Relaxed structures from a DFT study of F at the coincidence interface of Rh(111) with Ta-terminated WC-type TaN(0001)

They can include metastable forms and reference structures, such as a clean host or a free molecule. Learned potentials proposed many of the starting structures, and made any amorphous part.

A periodic cell (FN39Rh96Ta52), relaxed in r2SCAN with the first 42 atoms held:
188
Lattice="10.7495 0 0 -5.3747 9.3093 0 -5.3747 3.1031 24.1894" pbc="T T T"
Rh 2.995 0.157 0.047
Rh 0.379 0.377 0.047
Rh -3.879 7.311 0.047
N 0.799 2.875 20.367
N 3.673 3.554 20.371
N -4.192 4.278 20.402
N -1.276 5.026 20.371
N 1.623 5.718 20.35
N -6.252 6.426 20.367
N -3.349 7.147 20.393
N -0.427 7.853 20.367
N 2.473 8.575 20.371
N -5.403 9.31 20.393
N -2.502 10.007 20.393
N 0.404 10.711 20.402
N -7.465 11.475 20.402
Ta 0.372 4.586 21.834
Ta 3.23 5.201 21.834
Ta 1.268 7.368 21.834
Ta -3.751 8.821 21.839
Ta 5.277 3.033 21.867
Ta -2.529 3.896 21.867
Ta -4.65 5.93 21.858
Ta -1.665 6.715 21.858
Ta -6.618 8.068 21.858
Ta -0.798 9.489 21.858
Ta -8.628 10.225 21.867
Ta -5.806 11.045 21.858
Ta -2.97 11.681 21.858
Rh 0.361 3.271 24.041
Rh 3.103 3.512 24.026
Rh -1.027 5.54 24.026
Rh 1.623 5.718 23.971
Rh -6.376 5.848 24.041
Rh 0.135 8.035 24.041
Rh -7.955 8.103 24.026
Rh -5.049 8.054 24.039
Rh -2.438 8.081 24.039
Rh -3.767 10.329 24.039
Rh -3.614 5.725 24.094
Rh -6.501 10.251 24.094
Rh -1.139 10.488 24.094
Rh 5.685 1.816 2.128
Rh 8.35 1.877 2.128
Rh 4.306 4.123 2.126
Rh -1.097 4.194 2.127
Rh 1.636 4.164 2.114
Rh 6.965 4.154 2.128
Rh 0.273 6.485 2.114
Rh 2.965 6.506 2.115
Rh 1.666 8.838 2.126
Rh 3.003 1.796 2.166
Rh 0.289 1.896 2.173
Rh -2.462 6.487 2.167
Rh 5.602 6.473 2.174
Rh -3.75 8.822 2.242
Rh -1.018 8.787 2.174
Rh 4.332 8.874 2.166
Rh 4.321 1.048 4.338
Rh -1.055 1.082 4.338
Rh 7.012 1.056 4.312
Rh -2.406 3.408 4.313
Rh 0.288 3.418 4.327
Rh 2.957 3.394 4.33
Rh 5.641 3.384 4.313
Rh -3.77 5.718 4.338
Rh -1.055 5.728 4.331
Rh 1.624 5.719 4.308
Rh 4.284 5.711 4.327
Rh 0.3 8.027 4.326
Rh 2.971 8.036 4.329
Rh 1.627 1.076 4.371
Rh -5.106 8.043 4.371
Rh -2.399 8.038 4.371
Rh -1.065 2.616 6.497
Rh 1.607 2.63 6.537
Rh 4.29 2.628 6.495
Rh 6.998 2.616 6.467
Rh 2.955 4.947 6.539
Rh 5.654 4.942 6.497
Rh -2.388 4.956 6.494
Rh 0.289 4.952 6.538
Rh 4.305 7.25 6.536
Rh -3.743 7.267 6.532
Rh -1.044 7.278 6.536
Rh 1.625 7.259 6.538
Rh -5.105 9.592 6.532
Rh -2.409 9.608 6.533
Rh 0.28 9.598 6.497
Rh 2.966 9.574 6.494
Rh 8.332 1.788 8.627
Rh 5.613 1.874 8.627
Rh 7.047 4.186 8.627
Rh 0.258 1.803 8.725
Rh 2.934 1.857 8.718
Rh -1.02 4.153 8.675
Rh 4.3 4.215 8.677
Rh -2.378 6.515 8.718
Rh 5.696 6.495 8.724
Rh -3.753 8.822 8.705
Rh 1.586 8.79 8.677
Rh 4.311 8.786 8.718
Rh -1.088 8.859 8.725
Rh 1.623 4.165 8.764
Rh 0.275 6.495 8.763
Rh 2.967 6.499 8.763
Rh -2.354 3.331 10.727
Rh 5.68 3.469 10.727
Rh 1.543 10.358 10.726
Rh 0.348 3.305 11.04
Rh -3.626 5.662 10.98
Rh 4.35 5.822 11.039
Rh -5.063 8.028 10.988
Rh 0.17 8.031 11.04
Rh -2.409 8.085 10.986
Rh -6.553 10.295 10.98
Rh -3.784 10.353 10.989
Rh -1.076 10.512 10.981
Rh 3.067 3.518 11.068
Rh -1.004 5.569 11.068
Rh 1.623 5.719 11.11
Rh 2.807 8.07 11.069
F 6.999 2.615 12.986
Ta -0.443 1.709 13.227
Ta 2.341 2.336 13.215
Ta 5.036 3.093 13.162
Ta -2.356 4.078 13.162
Ta -4.621 5.932 13.227
Ta -1.666 6.789 13.214
Ta -6.554 8.031 13.215
Ta -3.751 8.822 13.202
Ta -0.816 9.513 13.227
Ta 2.191 9.985 13.162
Ta 0.401 4.587 13.255
Ta 3.215 5.225 13.254
Ta 1.255 7.342 13.255
N -2.03 2.115 14.685
N 0.795 2.871 14.719
N 3.651 3.567 14.709
N -4.178 4.356 14.684
N -1.253 5.039 14.709
N 4.504 6.424 14.718
N -3.342 7.16 14.68
N -0.427 7.86 14.719
N 2.473 8.549 14.709
N -5.394 9.297 14.68
N -2.518 10.007 14.68
N 0.33 10.684 14.684
N 1.624 5.718 14.751
Ta 2.444 2.372 16.105
Ta 5.348 3.087 16.074
Ta -2.517 3.809 16.073
Ta 0.383 4.529 16.119
Ta 3.274 5.238 16.119
Ta -4.58 5.958 16.102
Ta -1.684 6.681 16.105
Ta 1.214 7.387 16.119
Ta -6.639 8.102 16.105
Ta -3.751 8.821 16.095
Ta -0.857 9.535 16.102
Ta 2.04 10.259 16.073
Ta -5.817 10.971 16.102
N 0.795 2.854 17.542
N 3.695 3.558 17.535
N -4.167 4.279 17.527
N -1.283 5.004 17.535
N 1.623 5.718 17.545
N -6.231 6.433 17.542
N -3.341 7.151 17.54
N -0.443 7.868 17.542
N 2.458 8.592 17.535
N -5.403 9.301 17.54
N -2.51 10.012 17.54
N 0.39 10.732 17.527
N -7.476 11.452 17.527
Ta 5.344 3.083 18.972
Ta -2.519 3.813 18.972
Ta 0.378 4.528 18.968
Ta 3.276 5.234 18.968
Ta -4.586 5.952 18.975
Ta -1.69 6.674 18.974
Ta 1.216 7.392 18.969
Ta -6.642 8.11 18.974
Ta -3.751 8.821 18.975
Ta -0.85 9.533 18.975
Ta -8.705 10.258 18.972
Ta -5.819 10.978 18.975
Ta -2.922 11.68 18.974

A periodic cell (FN39Rh96Ta52), relaxed in r2SCAN with the first 42 atoms held:
188
Lattice="10.7495 0 0 -5.3747 9.3093 0 -5.3747 3.1031 24.1894" pbc="T T T"
Rh 2.995 0.157 0.047
Rh 0.379 0.377 0.047
Rh -3.879 7.311 0.047
N 0.799 2.875 20.367
N 3.673 3.554 20.371
N -4.192 4.278 20.402
N -1.276 5.026 20.371
N 1.623 5.718 20.35
N -6.252 6.426 20.367
N -3.349 7.147 20.393
N -0.427 7.853 20.367
N 2.473 8.575 20.371
N -5.403 9.31 20.393
N -2.502 10.007 20.393
N 0.404 10.711 20.402
N -7.465 11.475 20.402
Ta 0.372 4.586 21.834
Ta 3.23 5.201 21.834
Ta 1.268 7.368 21.834
Ta -3.751 8.821 21.839
Ta 5.277 3.033 21.867
Ta -2.529 3.896 21.867
Ta -4.65 5.93 21.858
Ta -1.665 6.715 21.858
Ta -6.618 8.068 21.858
Ta -0.798 9.489 21.858
Ta -8.628 10.225 21.867
Ta -5.806 11.045 21.858
Ta -2.97 11.681 21.858
Rh 0.361 3.271 24.041
Rh 3.103 3.512 24.026
Rh -1.027 5.54 24.026
Rh 1.623 5.718 23.971
Rh -6.376 5.848 24.041
Rh 0.135 8.035 24.041
Rh -7.955 8.103 24.026
Rh -5.049 8.054 24.039
Rh -2.438 8.081 24.039
Rh -3.767 10.329 24.039
Rh -3.614 5.725 24.094
Rh -6.501 10.251 24.094
Rh -1.139 10.488 24.094
Rh 5.695 1.873 2.133
Rh 8.361 1.93 2.126
Rh -1.086 4.245 2.124
Rh 1.65 4.213 2.118
Rh 4.316 4.174 2.13
Rh 6.973 4.208 2.128
Rh 0.287 6.54 2.119
Rh 2.97 6.556 2.113
Rh 1.677 8.896 2.128
Rh 3.018 1.845 2.167
Rh 0.304 1.944 2.166
Rh -2.451 6.541 2.169
Rh 5.607 6.524 2.17
Rh -1.004 8.844 2.18
Rh -3.74 8.872 2.24
Rh 4.34 8.923 2.163
Rh 4.341 1.136 4.349
Rh 7.029 1.143 4.321
Rh -1.039 1.162 4.332
Rh -2.392 3.492 4.309
Rh 0.306 3.496 4.316
Rh 2.983 3.475 4.332
Rh 5.656 3.472 4.322
Rh -3.759 5.804 4.337
Rh -1.04 5.811 4.325
Rh 1.649 5.805 4.314
Rh 4.306 5.797 4.323
Rh 0.322 8.118 4.336
Rh 2.991 8.124 4.326
Rh 1.646 1.153 4.364
Rh -5.091 8.124 4.369
Rh -2.381 8.121 4.37
Rh -1.04 2.725 6.483
Rh 1.638 2.735 6.518
Rh 4.317 2.743 6.517
Rh 7.011 2.735 6.471
Rh -2.364 5.063 6.484
Rh 0.327 5.07 6.506
Rh 2.99 5.064 6.543
Rh 5.673 5.061 6.514
Rh -3.723 7.377 6.534
Rh -1.014 7.393 6.527
Rh 1.657 7.387 6.544
Rh 4.33 7.366 6.54
Rh -5.078 9.697 6.525
Rh -2.386 9.715 6.532
Rh 0.305 9.722 6.518
Rh 2.984 9.695 6.505
Rh -2.41 1.961 8.621
Rh -3.695 4.347 8.625
Rh -0.982 4.303 8.635
Rh 0.29 1.929 8.689
Rh 2.97 1.98 8.717
Rh 5.643 2.026 8.68
Rh 1.689 4.308 8.712
Rh 4.353 4.34 8.735
Rh 0.322 6.648 8.743
Rh -2.336 6.655 8.694
Rh -6.421 8.932 8.708
Rh -3.718 8.948 8.722
Rh -1.051 8.996 8.712
Rh 1.615 8.982 8.732
Rh 3.001 6.647 8.758
Rh -5.029 6.651 8.758
Rh -2.345 3.544 10.687
Rh 0.427 3.529 10.81
Rh 5.779 3.711 10.917
Rh -6.505 10.52 10.856
Rh 1.589 10.639 10.873
Rh -0.936 5.786 10.96
Rh -3.571 5.903 10.953
Rh -2.347 8.249 11.012
Rh 0.26 8.232 10.986
Rh -3.76 10.521 11.013
Rh -1.058 10.646 10.976
Rh 3.109 3.639 11.078
Rh 1.695 5.868 11.108
Rh 4.358 6.006 11.066
Rh -5.083 8.239 11.066
Rh 2.865 8.256 11.064
F -0.923 3.27 13.025
Ta -2.852 3.834 13.131
Ta 2.393 2.325 13.221
Ta 5.215 2.955 13.213
Ta 0.486 4.696 13.192
Ta -4.677 5.902 13.216
Ta -1.693 6.638 13.212
Ta 1.254 7.394 13.236
Ta -3.676 8.728 13.228
Ta -0.825 9.456 13.202
Ta 2.116 10.148 13.221
Ta -5.708 10.656 13.196
Ta 3.258 5.179 13.26
Ta 4.115 7.968 13.25
N -2.161 2.039 14.695
N 0.841 2.791 14.705
N 3.666 3.516 14.717
N -4.234 4.236 14.692
N -1.301 5.035 14.689
N 1.621 5.689 14.712
N 4.491 6.377 14.744
N -3.363 7.099 14.693
N -0.442 7.823 14.698
N 2.463 8.52 14.723
N -5.402 9.219 14.717
N -2.505 9.957 14.676
N 0.374 10.66 14.683
Ta 2.442 2.332 16.103
Ta 5.326 3.045 16.105
Ta -2.526 3.768 16.066
Ta 0.363 4.484 16.08
Ta 3.266 5.197 16.12
Ta -4.597 5.915 16.11
Ta -1.697 6.636 16.096
Ta 1.204 7.354 16.111
Ta -6.651 8.062 16.124
Ta -3.755 8.777 16.108
Ta -0.86 9.494 16.099
Ta 2.029 10.214 16.104
Ta -5.83 10.937 16.084
N 0.785 2.828 17.527
N 3.684 3.534 17.543
N -4.174 4.253 17.535
N -1.287 4.973 17.521
N 1.611 5.69 17.533
N -6.237 6.405 17.548
N -3.349 7.119 17.542
N -0.45 7.839 17.537
N 2.451 8.561 17.546
N -5.407 9.278 17.542
N -2.514 9.983 17.54
N 0.38 10.702 17.543
N -7.478 11.428 17.528
Ta 5.341 3.069 18.982
Ta -2.521 3.799 18.971
Ta 0.374 4.515 18.956
Ta 3.27 5.221 18.969
Ta -4.589 5.938 18.979
Ta -1.693 6.659 18.971
Ta 1.21 7.375 18.966
Ta -6.645 8.096 18.979
Ta -3.754 8.808 18.978
Ta -0.854 9.518 18.976
Ta -8.708 10.244 18.982
Ta -5.821 10.965 18.97
Ta -2.927 11.667 18.974

A periodic cell (FN39Rh96Ta52), relaxed in r2SCAN with the first 42 atoms held:
188
Lattice="10.7495 0 0 -5.3747 9.3093 0 -5.3747 3.1031 24.1894" pbc="T T T"
Rh 2.995 0.157 0.047
Rh 0.379 0.377 0.047
Rh -3.879 7.311 0.047
N 0.799 2.875 20.367
N 3.673 3.554 20.371
N -4.192 4.278 20.402
N -1.276 5.026 20.371
N 1.623 5.718 20.35
N -6.252 6.426 20.367
N -3.349 7.147 20.393
N -0.427 7.853 20.367
N 2.473 8.575 20.371
N -5.403 9.31 20.393
N -2.502 10.007 20.393
N 0.404 10.711 20.402
N -7.465 11.475 20.402
Ta 0.372 4.586 21.834
Ta 3.23 5.201 21.834
Ta 1.268 7.368 21.834
Ta -3.751 8.821 21.839
Ta 5.277 3.033 21.867
Ta -2.529 3.896 21.867
Ta -4.65 5.93 21.858
Ta -1.665 6.715 21.858
Ta -6.618 8.068 21.858
Ta -0.798 9.489 21.858
Ta -8.628 10.225 21.867
Ta -5.806 11.045 21.858
Ta -2.97 11.681 21.858
Rh 0.361 3.271 24.041
Rh 3.103 3.512 24.026
Rh -1.027 5.54 24.026
Rh 1.623 5.718 23.971
Rh -6.376 5.848 24.041
Rh 0.135 8.035 24.041
Rh -7.955 8.103 24.026
Rh -5.049 8.054 24.039
Rh -2.438 8.081 24.039
Rh -3.767 10.329 24.039
Rh -3.614 5.725 24.094
Rh -6.501 10.251 24.094
Rh -1.139 10.488 24.094
Rh 5.649 1.86 2.129
Rh 8.312 1.916 2.125
Rh -1.135 4.231 2.125
Rh 1.6 4.2 2.123
Rh 4.268 4.165 2.131
Rh 6.925 4.196 2.126
Rh 0.244 6.525 2.116
Rh 2.925 6.546 2.113
Rh 1.631 8.884 2.12
Rh 2.969 1.833 2.17
Rh 0.253 1.931 2.171
Rh -2.494 6.528 2.166
Rh 5.559 6.517 2.167
Rh -1.046 8.83 2.178
Rh -3.783 8.862 2.239
Rh 4.296 8.917 2.159
Rh -1.12 1.143 4.341
Rh 4.266 1.113 4.347
Rh 6.952 1.121 4.316
Rh 5.578 3.447 4.316
Rh -2.47 3.468 4.31
Rh 0.226 3.476 4.328
Rh 2.901 3.454 4.338
Rh -3.833 5.784 4.324
Rh -1.115 5.789 4.32
Rh 1.568 5.787 4.315
Rh 4.221 5.783 4.322
Rh 0.25 8.1 4.332
Rh 2.909 8.114 4.317
Rh 1.568 1.135 4.369
Rh -5.172 8.114 4.36
Rh -2.452 8.104 4.364
Rh -1.147 2.697 6.497
Rh 1.526 2.711 6.535
Rh 4.211 2.717 6.512
Rh 6.91 2.705 6.474
Rh -2.471 5.037 6.475
Rh 0.212 5.036 6.522
Rh 2.868 5.04 6.54
Rh 5.554 5.037 6.478
Rh -3.824 7.358 6.504
Rh -1.114 7.371 6.518
Rh 1.547 7.365 6.543
Rh 4.213 7.355 6.529
Rh -5.184 9.679 6.532
Rh -2.483 9.69 6.534
Rh 0.206 9.694 6.521
Rh 2.881 9.674 6.519
Rh 6.894 4.302 8.589
Rh -2.448 6.621 8.649
Rh 0.16 1.906 8.719
Rh 8.207 1.921 8.654
Rh 2.836 1.957 8.705
Rh 5.509 1.992 8.681
Rh -1.142 4.239 8.659
Rh 4.188 4.308 8.706
Rh 0.204 6.61 8.723
Rh 5.551 6.639 8.652
Rh -3.841 8.931 8.709
Rh 1.489 8.95 8.749
Rh 4.201 8.933 8.749
Rh -1.173 8.967 8.738
Rh 1.513 4.257 8.765
Rh 2.854 6.625 8.75
Rh -2.571 3.541 10.72
Rh -3.878 5.911 10.688
Rh 5.573 3.683 10.88
Rh -1.111 5.782 10.862
Rh 1.368 10.573 10.931
Rh 0.114 3.445 10.989
Rh 2.878 3.608 10.999
Rh 4.201 5.984 11.03
Rh -5.193 8.2 11.023
Rh -2.503 8.16 11.013
Rh -6.722 10.491 11.018
Rh -3.902 10.495 11.015
Rh -1.241 10.612 10.974
Rh 1.529 5.84 11.113
Rh 0.09 8.131 11.089
Rh 2.714 8.224 11.079
F -2.891 5.425 12.987
Ta -4.844 5.861 13.145
Ta 2.493 2.319 13.205
Ta 5.374 2.978 13.221
Ta -2.36 3.48 13.169
Ta 0.406 4.54 13.232
Ta 3.21 5.131 13.235
Ta -1.447 6.834 13.196
Ta 4.147 8.029 13.229
Ta -3.688 8.74 13.221
Ta -0.762 9.535 13.217
Ta 2.148 10.118 13.238
Ta -5.66 10.899 13.232
Ta 1.331 7.357 13.268
N -2.029 2.055 14.71
N 0.852 2.819 14.697
N 3.715 3.506 14.702
N -4.188 4.183 14.67
N -1.174 4.953 14.699
N 1.66 5.68 14.729
N 4.528 6.376 14.695
N -3.296 7.175 14.695
N -0.369 7.839 14.72
N 2.512 8.526 14.747
N -5.359 9.246 14.701
N -2.457 9.973 14.675
N 0.447 10.661 14.708
Ta 2.487 2.337 16.1
Ta 5.377 3.048 16.101
Ta -2.481 3.775 16.076
Ta 0.415 4.489 16.106
Ta 3.306 5.197 16.109
Ta -4.542 5.914 16.068
Ta -1.656 6.635 16.083
Ta 1.252 7.355 16.126
Ta -6.606 8.067 16.113
Ta -3.714 8.786 16.098
Ta -0.814 9.502 16.108
Ta 2.08 10.211 16.12
Ta -5.775 10.931 16.111
N 0.821 2.827 17.539
N 3.716 3.536 17.539
N -4.143 4.26 17.525
N -1.26 4.977 17.526
N 1.645 5.691 17.54
N -6.204 6.404 17.533
N -3.319 7.12 17.526
N -0.424 7.842 17.539
N 2.483 8.562 17.55
N -5.378 9.274 17.544
N -2.482 9.986 17.54
N 0.414 10.703 17.547
N -7.446 11.43 17.541
Ta 5.357 3.072 18.981
Ta -2.505 3.801 18.973
Ta 0.39 4.516 18.964
Ta 3.288 5.221 18.965
Ta -4.573 5.939 18.966
Ta -1.679 6.661 18.966
Ta 1.226 7.376 18.971
Ta -6.628 8.095 18.977
Ta -3.738 8.807 18.975
Ta -0.839 9.519 18.978
Ta -8.692 10.246 18.987
Ta -5.804 10.966 18.978
Ta -2.91 11.667 18.974

A periodic cell (FN39Rh95Ta52), relaxed in r2SCAN with the first 42 atoms held:
187
Lattice="10.7495 0 0 -5.3747 9.3093 0 -5.3747 3.1031 24.1894" pbc="T T T"
Rh 2.995 0.157 0.047
Rh 0.379 0.377 0.047
Rh -3.879 7.311 0.047
N 0.799 2.875 20.367
N 3.673 3.554 20.371
N -4.192 4.278 20.402
N -1.276 5.026 20.371
N 1.623 5.718 20.35
N -6.252 6.426 20.367
N -3.349 7.147 20.393
N -0.427 7.853 20.367
N 2.473 8.575 20.371
N -5.403 9.31 20.393
N -2.502 10.007 20.393
N 0.404 10.711 20.402
N -7.465 11.475 20.402
Ta 0.372 4.586 21.834
Ta 3.23 5.201 21.834
Ta 1.268 7.368 21.834
Ta -3.751 8.821 21.839
Ta 5.277 3.033 21.867
Ta -2.529 3.896 21.867
Ta -4.65 5.93 21.858
Ta -1.665 6.715 21.858
Ta -6.618 8.068 21.858
Ta -0.798 9.489 21.858
Ta -8.628 10.225 21.867
Ta -5.806 11.045 21.858
Ta -2.97 11.681 21.858
Rh 0.361 3.271 24.041
Rh 3.103 3.512 24.026
Rh -1.027 5.54 24.026
Rh 1.623 5.718 23.971
Rh -6.376 5.848 24.041
Rh 0.135 8.035 24.041
Rh -7.955 8.103 24.026
Rh -5.049 8.054 24.039
Rh -2.438 8.081 24.039
Rh -3.767 10.329 24.039
Rh -3.614 5.725 24.094
Rh -6.501 10.251 24.094
Rh -1.139 10.488 24.094
Rh 5.71 1.807 2.134
Rh 8.375 1.868 2.134
Rh 4.333 4.112 2.137
Rh 6.993 4.143 2.136
Rh -1.071 4.185 2.141
Rh 1.663 4.158 2.127
Rh 0.298 6.476 2.128
Rh 2.989 6.494 2.128
Rh 1.689 8.831 2.132
Rh 3.028 1.79 2.172
Rh 0.316 1.89 2.182
Rh -2.44 6.477 2.172
Rh 5.628 6.46 2.182
Rh -3.726 8.813 2.245
Rh -0.995 8.778 2.177
Rh 4.357 8.864 2.171
Rh 4.366 1.036 4.349
Rh 7.052 1.045 4.33
Rh -1.018 1.066 4.345
Rh -2.367 3.393 4.327
Rh 3.01 3.373 4.349
Rh 5.687 3.366 4.329
Rh -1.021 5.713 4.343
Rh 1.663 5.71 4.339
Rh 4.329 5.693 4.341
Rh 0.336 8.022 4.338
Rh 3.009 8.027 4.336
Rh 1.67 1.061 4.377
Rh 0.326 3.398 4.351
Rh -3.728 5.701 4.352
Rh -5.068 8.028 4.378
Rh -2.361 8.026 4.377
Rh -1.014 2.595 6.513
Rh 1.664 2.613 6.545
Rh 4.362 2.607 6.537
Rh 7.056 2.594 6.503
Rh -2.334 4.932 6.522
Rh 5.714 4.918 6.525
Rh -3.693 7.25 6.539
Rh 4.355 7.225 6.543
Rh -0.993 7.267 6.548
Rh -5.054 9.572 6.539
Rh -2.356 9.593 6.544
Rh 0.336 9.59 6.533
Rh 3.009 9.559 6.516
Rh 0.343 4.932 6.551
Rh 3.015 4.922 6.553
Rh 1.672 7.247 6.553
Rh 0.326 1.782 8.732
Rh 3.003 1.839 8.715
Rh 8.408 1.767 8.673
Rh 5.717 1.852 8.718
Rh -3.622 4.134 8.689
Rh -0.968 4.129 8.704
Rh 4.393 4.177 8.729
Rh -4.983 6.468 8.727
Rh -2.32 6.502 8.714
Rh -3.694 8.797 8.716
Rh 1.645 8.806 8.728
Rh 4.353 8.758 8.71
Rh 1.695 4.146 8.77
Rh 0.331 6.477 8.768
Rh 3.025 6.474 8.757
Rh -1.014 8.866 8.754
Rh -2.249 3.248 10.832
Rh 5.798 3.515 10.875
Rh -6.394 10.235 10.907
Rh -0.942 5.537 11.033
Rh -3.525 5.678 10.982
Rh 4.399 5.785 11.012
Rh -5.001 7.985 11.02
Rh 0.218 7.956 11.006
Rh 2.905 8.007 10.971
Rh -2.347 8.081 11.009
Rh -3.698 10.335 11.006
Rh -1.029 10.485 10.981
Rh 0.448 3.277 11.051
Rh 3.146 3.493 11.055
Rh 1.671 5.69 11.123
F 1.573 10.412 11.215
Ta 2.085 10.252 13.097
Ta -0.483 1.744 13.203
Ta 2.361 2.376 13.216
Ta 5.221 3.055 13.214
Ta -2.563 3.9 13.192
Ta 0.357 4.587 13.248
Ta 3.224 5.205 13.247
Ta -4.661 5.931 13.199
Ta -1.683 6.714 13.205
Ta 1.262 7.379 13.234
Ta 4.11 8.104 13.198
Ta -3.773 8.824 13.206
Ta -0.864 9.487 13.217
N -2.133 2.152 14.647
N 0.773 2.879 14.702
N 3.646 3.562 14.709
N -4.216 4.288 14.668
N -1.299 5.022 14.695
N 1.609 5.725 14.721
N 4.483 6.44 14.691
N -3.365 7.151 14.66
N -0.444 7.853 14.697
N 2.453 8.613 14.67
N -5.422 9.322 14.664
N -2.53 10.013 14.674
N 0.37 10.715 14.656
Ta 2.431 2.375 16.099
Ta 5.325 3.088 16.092
Ta -2.54 3.815 16.085
Ta 0.361 4.533 16.108
Ta 3.259 5.244 16.107
Ta -4.603 5.96 16.089
Ta -1.705 6.676 16.092
Ta 1.201 7.398 16.1
Ta -6.658 8.12 16.087
Ta -3.768 8.826 16.086
Ta -0.866 9.535 16.092
Ta 2.024 10.263 16.071
Ta -5.838 10.983 16.089
N 0.782 2.856 17.534
N 3.681 3.562 17.535
N -4.182 4.285 17.531
N -1.295 5.007 17.532
N 1.612 5.723 17.534
N -6.242 6.441 17.53
N -3.355 7.153 17.529
N -0.454 7.869 17.531
N 2.446 8.598 17.526
N -5.415 9.309 17.529
N -2.52 10.012 17.532
N 0.379 10.73 17.529
N -7.488 11.456 17.527
Ta 5.337 3.085 18.977
Ta -2.525 3.815 18.975
Ta 0.372 4.531 18.964
Ta 3.27 5.237 18.963
Ta -4.593 5.955 18.971
Ta -1.696 6.676 18.969
Ta 1.21 7.393 18.961
Ta -6.648 8.112 18.967
Ta -3.758 8.823 18.97
Ta -0.856 9.533 18.971
Ta -8.711 10.259 18.972
Ta -5.825 10.98 18.97
Ta -2.929 11.681 18.971
